Relaxed structures from a DFT study of the reaction Ir(MeCp)(chd)* → Ir(cyclo[CH2CHCHCHCHCH])(MeCp)* + H* on Ir(111) precovered with 3.7 NH per nm²

They can include metastable forms and reference structures, such as a clean host or a free molecule. Learned potentials proposed many of the starting structures, and made any amorphous part.

A slab (H6Ir150N6), relaxed in rev-vdW-DF2 with the first 100 atoms held:
162
Lattice="13.643 0 0 -6.8215 11.8152 0 0 0 32.5" pbc="T T F"
Ir 1.364 0.788 6
Ir 4.093 0.788 6
Ir 6.821 0.788 6
Ir 9.55 0.788 6
Ir 12.279 0.788 6
Ir 0 3.151 6
Ir 2.729 3.151 6
Ir 5.457 3.151 6
Ir 8.186 3.151 6
Ir 10.914 3.151 6
Ir -1.364 5.514 6
Ir 1.364 5.514 6
Ir 4.093 5.514 6
Ir 6.822 5.514 6
Ir 9.55 5.514 6
Ir -2.729 7.877 6
Ir 0 7.877 6
Ir 2.729 7.877 6
Ir 5.457 7.877 6
Ir 8.186 7.877 6
Ir -4.093 10.24 6
Ir -1.364 10.24 6
Ir 1.364 10.24 6
Ir 4.093 10.24 6
Ir 6.822 10.24 6
Ir 0 0 8.228
Ir 2.729 0 8.228
Ir 5.457 0 8.228
Ir 8.186 0 8.228
Ir 10.914 0 8.228
Ir -1.364 2.363 8.228
Ir 1.364 2.363 8.228
Ir 4.093 2.363 8.228
Ir 6.822 2.363 8.228
Ir 9.55 2.363 8.228
Ir -2.729 4.726 8.228
Ir 0 4.726 8.228
Ir 2.729 4.726 8.228
Ir 5.457 4.726 8.228
Ir 8.186 4.726 8.228
Ir -4.093 7.089 8.228
Ir -1.364 7.089 8.228
Ir 1.364 7.089 8.228
Ir 4.093 7.089 8.228
Ir 6.821 7.089 8.228
Ir -5.457 9.452 8.228
Ir -2.729 9.452 8.228
Ir 0 9.452 8.228
Ir 2.729 9.452 8.228
Ir 5.457 9.452 8.228
Ir 0 1.575 10.456
Ir 2.729 1.575 10.456
Ir 5.457 1.575 10.456
Ir 8.186 1.575 10.456
Ir 10.914 1.575 10.456
Ir -1.364 3.938 10.456
Ir 1.364 3.938 10.456
Ir 4.093 3.938 10.456
Ir 6.822 3.938 10.456
Ir 9.55 3.938 10.456
Ir -2.729 6.301 10.456
Ir 0 6.301 10.456
Ir 2.729 6.301 10.456
Ir 5.457 6.301 10.456
Ir 8.186 6.301 10.456
Ir -4.093 8.665 10.456
Ir -1.364 8.665 10.456
Ir 1.364 8.665 10.456
Ir 4.093 8.665 10.456
Ir 6.821 8.665 10.456
Ir -5.457 11.027 10.456
Ir -2.729 11.027 10.456
Ir 0 11.027 10.456
Ir 2.729 11.027 10.456
Ir 5.457 11.027 10.456
Ir 1.364 0.788 12.684
Ir 4.093 0.788 12.684
Ir 6.821 0.788 12.684
Ir 9.55 0.788 12.684
Ir 12.279 0.788 12.684
Ir 0 3.151 12.684
Ir 2.729 3.151 12.684
Ir 5.457 3.151 12.684
Ir 8.186 3.151 12.684
Ir 10.914 3.151 12.684
Ir -1.364 5.514 12.684
Ir 1.364 5.514 12.684
Ir 4.093 5.514 12.684
Ir 6.822 5.514 12.684
Ir 9.55 5.514 12.684
Ir -2.729 7.877 12.684
Ir 0 7.877 12.684
Ir 2.729 7.877 12.684
Ir 5.457 7.877 12.684
Ir 8.186 7.877 12.684
Ir -4.093 10.24 12.684
Ir -1.364 10.24 12.684
Ir 1.364 10.24 12.684
Ir 4.093 10.24 12.684
Ir 6.822 10.24 12.684
Ir -1.355 2.359 14.894
Ir 1.368 2.358 14.887
Ir 4.094 2.364 14.909
Ir 6.818 2.361 14.917
Ir 9.549 2.35 14.901
Ir 0.009 4.731 14.905
Ir 2.735 4.727 14.919
Ir 5.454 4.728 14.861
Ir 8.178 4.729 14.901
Ir 10.913 4.722 14.891
Ir -4.089 7.1 14.9
Ir -1.359 7.092 14.915
Ir 1.366 7.09 14.85
Ir 4.096 7.089 14.931
Ir 6.817 7.093 14.92
Ir 2.73 9.448 14.935
Ir -5.458 9.463 14.926
Ir -2.729 9.453 14.861
Ir 0.003 9.451 14.932
Ir 5.456 9.452 14.857
Ir -4.088 11.813 14.904
Ir -1.357 11.805 14.912
Ir 1.365 11.812 14.854
Ir 4.089 11.808 14.915
Ir 6.819 11.808 14.905
Ir 5.413 1.557 17.065
Ir 10.965 1.594 17.067
Ir -1.362 3.93 17.072
Ir 1.361 3.943 17.073
Ir 9.54 3.936 17.081
Ir -2.723 6.248 17.075
Ir 2.728 6.293 17.147
Ir 5.452 6.289 17.136
Ir 8.226 6.315 17.08
Ir 1.357 8.648 17.132
Ir -1.365 8.65 17.142
Ir 4.102 8.662 17.131
Ir -5.459 11.043 17.147
Ir 0.01 11.037 17.137
Ir 2.73 11.033 17.147
Ir -0.042 1.605 17.179
Ir 2.755 1.594 17.172
Ir 8.196 1.634 17.177
Ir 4.044 3.912 17.158
Ir 6.886 3.908 17.174
Ir -0.066 6.264 17.173
Ir -4.138 8.645 17.162
Ir 6.873 8.636 17.175
Ir -2.696 11.044 17.155
Ir 5.421 11.055 17.159
N 8.192 0.028 18.391
N 1.355 0.817 18.402
N 5.469 4.689 18.366
N 1.337 7.06 18.388
N -2.745 9.439 18.379
N 5.479 9.448 18.381
H 8.198 0.029 19.416
H 1.356 0.828 19.425
H 5.473 4.691 19.39
H 1.335 7.057 19.412
H -2.746 9.431 19.403
H 5.474 9.44 19.406
